Relaxed structures from a DFT study of CH3NCH adsorbed on Al/Ni-terminated NiAl(110)

They can include metastable forms and reference structures, such as a clean host or a free molecule. Learned potentials proposed many of the starting structures, and made any amorphous part.

A slab (Al32C2H4NNi32), relaxed in rev-vdW-DF2 with the first 32 atoms held:
71
Lattice="9.9787 0 0 -3.3262 9.408 0 0 0 22.5" pbc="T T F"
Ni 0 0 6
Al 2.495 0 6
Ni 4.989 0 6
Al 7.484 0 6
Al -0.832 2.352 6
Ni 1.663 2.352 6
Al 4.158 2.352 6
Ni 6.652 2.352 6
Ni -1.663 4.704 6
Al 0.832 4.704 6
Ni 3.326 4.704 6
Al 5.821 4.704 6
Al -2.495 7.056 6
Ni 0 7.056 6
Al 2.495 7.056 6
Ni 4.989 7.056 6
Al 0.832 1.176 8.037
Ni 3.326 1.176 8.037
Al 5.821 1.176 8.037
Ni 8.316 1.176 8.037
Ni 0 3.528 8.037
Al 2.495 3.528 8.037
Ni 4.989 3.528 8.037
Al 7.484 3.528 8.037
Al -0.832 5.88 8.037
Ni 1.663 5.88 8.037
Al 4.158 5.88 8.037
Ni 6.653 5.88 8.037
Ni -1.663 8.232 8.037
Al 0.832 8.232 8.037
Ni 3.326 8.232 8.037
Al 5.821 8.232 8.037
Ni 1.67 2.347 10.023
Al 4.15 2.344 10.044
Ni -1.653 4.729 10.011
Al 0.836 4.7 10.049
Ni 3.334 4.687 10.025
Al 5.834 4.705 10.033
Al 2.487 7.035 10.043
Al -2.487 7.069 10.042
Ni -0.002 7.057 10.02
Ni 4.99 7.058 10.031
Al -0.833 9.402 10.046
Ni 9.948 0.021 10.067
Ni 6.649 2.319 10.079
Al -0.833 2.357 10.088
Ni 1.695 9.401 10.092
Al 4.152 9.407 10.098
Ni 4.997 3.548 11.936
Ni 3.306 1.15 11.973
Ni 0.035 3.567 11.993
Ni 1.662 5.844 11.981
Ni 6.664 5.9 11.961
Ni 3.34 8.067 12.048
Ni -1.65 8.231 11.982
Ni 8.426 1.222 12.145
Al 7.509 3.595 12.077
Al 5.854 8.206 12.097
Al 0.873 1.193 12.17
Al 5.719 1.238 12.183
Al 2.513 3.514 12.171
Al 4.173 5.823 12.157
Al -0.819 5.889 12.168
Al 0.836 8.203 12.154
C 4.271 9.109 13.425
N 7.006 0.939 13.594
H 4.815 8.777 14.332
H 6.772 2.642 14.812
C 7.082 1.591 14.908
H 8.109 1.546 15.302
H 6.396 1.086 15.607

A slab (Al32C2H4NNi32), relaxed in rev-vdW-DF2 with the first 32 atoms held:
71
Lattice="9.9787 0 0 -3.3262 9.408 0 0 0 22.5" pbc="T T F"
Ni 0 0 6
Al 2.495 0 6
Ni 4.989 0 6
Al 7.484 0 6
Al -0.832 2.352 6
Ni 1.663 2.352 6
Al 4.158 2.352 6
Ni 6.652 2.352 6
Ni -1.663 4.704 6
Al 0.832 4.704 6
Ni 3.326 4.704 6
Al 5.821 4.704 6
Al -2.495 7.056 6
Ni 0 7.056 6
Al 2.495 7.056 6
Ni 4.989 7.056 6
Al 0.832 1.176 8.037
Ni 3.326 1.176 8.037
Al 5.821 1.176 8.037
Ni 8.316 1.176 8.037
Ni 0 3.528 8.037
Al 2.495 3.528 8.037
Ni 4.989 3.528 8.037
Al 7.484 3.528 8.037
Al -0.832 5.88 8.037
Ni 1.663 5.88 8.037
Al 4.158 5.88 8.037
Ni 6.653 5.88 8.037
Ni -1.663 8.232 8.037
Al 0.832 8.232 8.037
Ni 3.326 8.232 8.037
Al 5.821 8.232 8.037
Al -0.827 2.36 10.039
Ni -1.654 4.704 10.026
Ni 3.331 4.711 10.024
Al 5.835 4.727 10.03
Ni -0.018 7.043 10.017
Al 2.48 7.054 10.036
Ni 4.977 7.059 10.028
Al 7.473 7.053 10.046
Ni 6.645 9.401 10.02
Ni 4.995 0.029 10.107
Al 7.484 0.002 10.054
Ni 1.687 2.329 10.071
Al 4.153 2.346 10.096
Ni 6.633 2.355 10.073
Al 0.836 4.698 10.052
Al -0.832 9.402 10.066
Ni 5.035 3.634 11.929
Ni 3.301 8.208 11.944
Ni 8.343 1.197 11.957
Ni -0.002 3.536 11.979
Ni 1.65 5.888 11.98
Ni 6.65 5.9 11.984
Ni -1.712 8.195 11.971
Al 0.784 1.166 12.143
Ni 3.213 1.208 12.099
Al 2.485 3.569 12.135
Al 0.793 8.211 12.099
Al 5.91 1.175 12.248
Al 7.505 3.553 12.154
Al -0.839 5.88 12.169
Al 4.146 5.901 12.173
Al 5.788 8.24 12.166
C 3.893 1.196 13.865
N 5.186 1.215 14.057
H 3.259 1.159 14.774
H 6.473 0.301 15.434
C 5.822 1.187 15.364
H 6.454 2.08 15.486
H 5.067 1.157 16.164

A slab (Al32C2H4NNi32), relaxed in rev-vdW-DF2 with the first 32 atoms held:
71
Lattice="9.9787 0 0 -3.3262 9.408 0 0 0 22.5" pbc="T T F"
Ni 0 0 6
Al 2.495 0 6
Ni 4.989 0 6
Al 7.484 0 6
Al -0.832 2.352 6
Ni 1.663 2.352 6
Al 4.158 2.352 6
Ni 6.652 2.352 6
Ni -1.663 4.704 6
Al 0.832 4.704 6
Ni 3.326 4.704 6
Al 5.821 4.704 6
Al -2.495 7.056 6
Ni 0 7.056 6
Al 2.495 7.056 6
Ni 4.989 7.056 6
Al 0.832 1.176 8.037
Ni 3.326 1.176 8.037
Al 5.821 1.176 8.037
Ni 8.316 1.176 8.037
Ni 0 3.528 8.037
Al 2.495 3.528 8.037
Ni 4.989 3.528 8.037
Al 7.484 3.528 8.037
Al -0.832 5.88 8.037
Ni 1.663 5.88 8.037
Al 4.158 5.88 8.037
Ni 6.653 5.88 8.037
Ni -1.663 8.232 8.037
Al 0.832 8.232 8.037
Ni 3.326 8.232 8.037
Al 5.821 8.232 8.037
Al 2.51 0.006 10.034
Ni 4.995 0.001 10.016
Al 4.17 2.351 10.046
Ni -1.654 4.697 10.012
Al 0.851 4.723 10.018
Ni 3.339 4.695 10.023
Al 5.825 4.68 10.035
Al -2.486 7.038 10.044
Al 2.496 7.046 10.034
Ni 0.015 7.055 10.018
Ni 6.685 2.316 10.07
Al 9.156 2.324 10.1
Ni 1.656 2.357 10.054
Ni 4.993 7.059 10.059
Ni -3.306 9.391 10.121
Al 4.183 9.401 10.091
Ni 0.056 3.644 11.916
Ni -1.61 8.223 11.914
Ni 3.26 8.175 11.949
Ni 3.344 1.183 11.971
Ni 4.993 3.518 11.978
Ni 6.653 5.815 11.954
Ni 1.672 5.887 11.975
Ni 8.219 1.185 12.142
Al 7.491 3.548 12.116
Al 0.91 1.181 12.202
Al 5.781 1.159 12.154
Al 2.514 3.536 12.166
Al -0.834 5.897 12.154
Al 4.154 5.851 12.162
Al 5.866 8.09 12.197
Al 0.827 8.232 12.165
N -0.347 1.071 13.701
C 5.518 9.365 13.684
H 4.842 9.247 14.545
H -0.006 2.959 14.587
C -0.389 1.967 14.866
H 8.561 2.066 15.246
H 0.253 1.545 15.657
